Relaxed structures from a DFT study of TiCl4 (P21/c)

They can include metastable forms and reference structures, such as a clean host or a free molecule. Learned potentials proposed many of the starting structures, and made any amorphous part.

A crystal (TiCl4), relaxed in rev-vdW-DF2:
{"group": "P2_1/c", "cell": {"a": 9.703, "b": 6.494, "c": 9.713, "beta": 102.06}, "sites": [["Cl", "4e", 0.076, 0.0831, 0.195], ["Cl", "4e", 0.1892, 0.6055, 0.0749], ["Cl", "4e", 0.3074, 0.0796, 0.9536], ["Cl", "4e", 0.4312, 0.5764, 0.8082], ["Ti", "4e", 0.2504, 0.5777, 0.632]]}
